Relaxed structures: P-3m1 SrMg2Sb2(10-11) on R-3m CuAlO2(11-20)

2 cells of SrMg2Sb2(10-11) on 3 of CuAlO2(11-20), with [1-210] along [1-100]; the film is strained by +4.2% and −4.0% in the plane and +0.1% along its normal. The learned potential PET-MAD placed the film on the substrate, for up to three pairs of terminations. DFT then relaxed up to 6 Å on each side of the interface, with the rest of the substrate held and the rest of the film rigid, and the same atoms of each slab alone.

The interface (39 Al, 39 Cu, 28 Mg, 78 O, 28 Sb and 14 Sr atoms), relaxed in r2SCAN+rVV10:
226
Lattice="4.9092 0 0 0 16.9451 0 0 0 56" pbc="T T F"
O 4.727 1.854 7.03
O 1.821 3.781 7.025
O 1.454 7.503 7.03
O 3.457 9.429 7.025
O 3.091 13.151 7.03
O 0.184 15.077 7.025
Cu 1.638 5.642 7.087
Cu 3.274 11.29 7.087
Cu 0.001 16.938 7.087
Al 3.273 2.819 7.276
Al 0.001 8.467 7.276
Al 1.637 14.116 7.276
Al 0.817 2.822 8.359
Al 2.453 8.47 8.359
Al 4.09 14.118 8.359
O 2.402 1.834 8.513
O 4.143 3.81 8.511
O 4.038 7.482 8.513
O 0.87 9.459 8.511
O 0.765 13.131 8.513
O 2.507 15.107 8.511
Cu 4.089 5.646 8.554
Cu 0.816 11.294 8.554
Cu 2.453 16.943 8.554
Cu 0.002 -0.001 9.899
O 4.895 1.864 9.89
O 1.65 3.783 9.889
Cu 1.638 5.648 9.899
O 1.622 7.512 9.89
O 3.286 9.431 9.889
Cu 3.274 11.296 9.899
O 3.258 13.161 9.89
O 0.013 15.079 9.889
Al 3.272 2.824 9.956
Al 4.908 8.472 9.956
Al 1.635 14.12 9.956
Cu 2.455 0 11.337
O 2.451 1.856 11.338
Al 0.817 2.825 11.304
O 4.094 3.791 11.338
Cu 4.092 5.648 11.337
O 4.088 7.504 11.338
Al 2.454 8.473 11.304
O 0.821 9.44 11.338
Cu 0.819 11.296 11.337
O 0.815 13.153 11.338
Al 4.09 14.122 11.304
O 2.457 15.088 11.338
Cu 0 0 12.747
O 0 1.862 12.747
Al 3.273 2.824 12.747
O 1.636 3.786 12.747
Cu 1.636 5.648 12.747
O 1.636 7.51 12.747
Al 0 8.473 12.747
O 3.273 9.435 12.747
Cu 3.273 11.297 12.747
O 3.273 13.159 12.747
Al 1.636 14.121 12.747
O 0 15.083 12.747
Cu 2.455 0 14.164
O 2.455 1.862 14.164
Al 0.818 2.824 14.164
O 4.091 3.786 14.164
Cu 4.091 5.648 14.164
O 4.091 7.51 14.164
Al 2.455 8.473 14.164
O 0.818 9.435 14.164
Cu 0.818 11.297 14.164
O 0.818 13.159 14.164
Al 4.091 14.121 14.164
O 2.455 15.083 14.164
Cu 0 0 15.581
O 0 1.862 15.581
Al 3.273 2.824 15.581
O 1.636 3.786 15.581
Cu 1.636 5.648 15.581
O 1.636 7.51 15.581
Al 0 8.473 15.581
O 3.273 9.435 15.581
Cu 3.273 11.297 15.581
O 3.273 13.159 15.581
Al 1.636 14.121 15.581
O 0 15.083 15.581
Cu 2.455 0 16.998
O 2.455 1.862 16.998
Al 0.818 2.824 16.998
O 4.091 3.786 16.998
Cu 4.091 5.648 16.998
O 4.091 7.51 16.998
Al 2.455 8.473 16.998
O 0.818 9.435 16.998
Cu 0.818 11.297 16.998
O 0.818 13.159 16.998
Al 4.091 14.121 16.998
O 2.455 15.083 16.998
Cu 0 0 18.416
O 0 1.862 18.416
Al 3.273 2.824 18.416
O 1.636 3.786 18.416
Cu 1.636 5.648 18.416
O 1.636 7.51 18.416
Al 0 8.473 18.416
O 3.273 9.435 18.416
Cu 3.273 11.297 18.416
O 3.273 13.159 18.416
Al 1.636 14.121 18.416
O 0 15.083 18.416
Cu 2.461 0.005 19.824
O 2.45 1.86 19.848
Cu 4.081 5.645 19.835
O 4.078 7.503 19.819
Al 2.443 8.475 19.84
O 0.807 9.439 19.821
Cu 0.823 11.296 19.827
O 0.838 13.154 19.825
Al 4.109 14.118 19.827
O 2.473 15.093 19.82
Al 0.812 2.824 19.866
O 4.084 3.788 19.851
Cu 0.011 0.004 21.214
Cu 1.619 5.645 21.212
O 1.607 7.512 21.245
Al 4.885 8.474 21.217
O 3.31 13.162 21.23
Al 1.678 14.114 21.221
O 0.048 15.084 21.234
O 4.887 1.862 21.279
Al 3.26 2.83 21.278
O 1.627 3.779 21.281
O 3.253 9.434 21.252
Cu 3.283 11.296 21.265
Cu 2.464 0.007 22.602
Cu 4.035 5.622 22.648
O 4.029 7.476 22.619
O 0.788 9.462 22.637
Cu 0.848 11.306 22.629
O 2.544 15.115 22.626
O 2.385 1.843 22.715
O 4.096 3.768 22.745
Al 2.417 8.497 22.722
O 0.883 13.155 22.67
Al 4.158 14.098 22.672
Al 0.79 2.828 22.814
Cu 1.538 5.752 23.74
Cu 0.005 16.895 23.811
Al 4.845 8.44 23.939
O 3.269 13.121 23.997
Al 1.765 14.19 23.983
O 4.777 1.782 24.112
Al 3.232 2.73 24.084
O 1.777 3.89 24.08
O 1.503 7.598 24.08
O 3.333 9.374 24.105
Cu 3.343 11.245 24.058
O 0.114 15.037 24.058
Mg 4.389 13.564 25.636
Mg 2.008 4.749 25.955
Sb 4.489 6.157 26.305
Sr 2.318 8.589 26.367
Sb 2.122 14.804 26.609
Sr 4.699 0.112 26.702
Sb 4.82 10.91 26.728
Sb 2.326 2.235 26.927
Mg 2.29 12.14 27.706
Mg 4.647 3.657 27.779
Mg 4.685 6.706 29.141
Mg 2.245 15.19 29.38
Sb 2.246 8.05 29.916
Sb 4.71 16.559 30.002
Sr 4.729 10.343 30.17
Sr 2.279 1.891 30.302
Sb 4.73 4.168 30.546
Sb 2.276 12.641 30.546
Mg 2.274 5.545 31.323
Mg 4.729 14.017 31.323
Mg 4.733 0.026 32.811
Mg 2.278 8.498 32.811
Sb 2.276 1.401 33.586
Sb 4.731 9.874 33.586
Sr 4.73 3.689 33.877
Sr 2.276 12.162 33.877
Sb 2.276 5.981 34.168
Sb 4.73 14.454 34.168
Mg 4.729 7.357 34.944
Mg 2.274 15.83 34.944
Mg 2.278 1.838 36.433
Mg 4.733 10.311 36.433
Sb 4.731 3.214 37.208
Sb 2.276 11.686 37.208
Sr 2.276 5.502 37.498
Sr 4.73 13.974 37.498
Sb 4.73 7.794 37.79
Sb 2.276 16.266 37.79
Mg 4.729 0.698 38.566
Mg 2.274 9.17 38.566
Mg 4.733 3.651 40.055
Mg 2.278 12.124 40.055
Sb 2.276 5.027 40.83
Sb 4.731 13.499 40.83
Sr 4.73 7.314 41.12
Sr 2.276 15.787 41.12
Sb 4.73 1.134 41.412
Sb 2.276 9.607 41.412
Mg 2.274 2.51 42.188
Mg 4.729 10.983 42.188
Mg 2.278 5.464 43.677
Mg 4.733 13.937 43.677
Sb 4.731 6.839 44.452
Sb 2.276 15.312 44.452
Sr 4.732 0.638 44.749
Sr 2.277 9.111 44.749
Sb 2.277 2.952 45.041
Sb 4.731 11.425 45.041
Mg 4.733 4.334 45.818
Mg 2.278 12.806 45.818
Mg 4.739 7.339 47.265
Mg 2.284 15.811 47.265
Sb 4.736 0.204 48.103
Sb 2.281 8.677 48.103
Sr 2.283 2.432 48.319
Sr 4.737 10.904 48.319
Sb 4.739 4.743 48.687
Sb 2.284 13.215 48.687
Mg 2.284 6.099 49.001
Mg 4.739 14.572 49.001

The strained slab of P-3m1 SrMg2Sb2(10-11) alone (28 Mg, 28 Sb and 14 Sr atoms), relaxed in r2SCAN+rVV10:
70
Lattice="4.9092 0 0 0 16.9451 0 0 0 36" pbc="T T F"
Mg 2.28 4.904 6.492
Mg 4.734 13.376 6.492
Sb 4.734 6.263 6.788
Sb 2.28 14.736 6.788
Sr 4.734 0.095 7.187
Sr 2.28 8.568 7.187
Sb 2.28 2.328 7.383
Sb 4.734 10.8 7.383
Mg 4.734 3.665 8.23
Mg 2.28 12.138 8.23
Mg 4.735 6.668 9.67
Mg 2.28 15.14 9.67
Sb 2.28 8.035 10.458
Sb 4.735 16.507 10.458
Sr 2.28 1.878 10.746
Sr 4.735 10.35 10.746
Sb 4.735 4.156 11.045
Sb 2.28 12.629 11.045
Mg 2.279 5.532 11.821
Mg 4.733 14.005 11.821
Mg 4.737 0.013 13.31
Mg 2.282 8.486 13.31
Sb 2.28 1.389 14.085
Sb 4.735 9.861 14.085
Sr 4.734 3.677 14.376
Sr 2.28 12.149 14.376
Sb 2.28 5.969 14.667
Sb 4.735 14.441 14.667
Mg 4.733 7.345 15.443
Mg 2.279 15.818 15.443
Mg 2.282 1.826 16.932
Mg 4.737 10.299 16.932
Sb 4.735 3.202 17.707
Sb 2.28 11.674 17.707
Sr 2.28 5.49 17.997
Sr 4.734 13.962 17.997
Sb 4.735 7.782 18.289
Sb 2.28 16.254 18.289
Mg 4.733 0.685 19.065
Mg 2.279 9.158 19.065
Mg 4.737 3.639 20.554
Mg 2.282 12.112 20.554
Sb 2.28 5.014 21.329
Sb 4.735 13.487 21.329
Sr 4.734 7.302 21.619
Sr 2.28 15.775 21.619
Sb 4.735 1.122 21.911
Sb 2.28 9.594 21.911
Mg 2.279 2.498 22.687
Mg 4.733 10.971 22.687
Mg 2.282 5.452 24.176
Mg 4.737 13.924 24.176
Sb 4.735 6.827 24.951
Sb 2.28 15.3 24.951
Sr 4.736 0.626 25.248
Sr 2.281 9.098 25.248
Sb 2.281 2.94 25.54
Sb 4.735 11.413 25.54
Mg 4.737 4.322 26.317
Mg 2.283 12.794 26.317
Mg 4.743 7.327 27.764
Mg 2.288 15.799 27.764
Sb 4.74 0.192 28.602
Sb 2.285 8.665 28.602
Sr 2.287 2.42 28.818
Sr 4.741 10.892 28.818
Sb 4.743 4.731 29.186
Sb 2.289 13.203 29.186
Mg 2.288 6.087 29.5
Mg 4.743 14.56 29.5
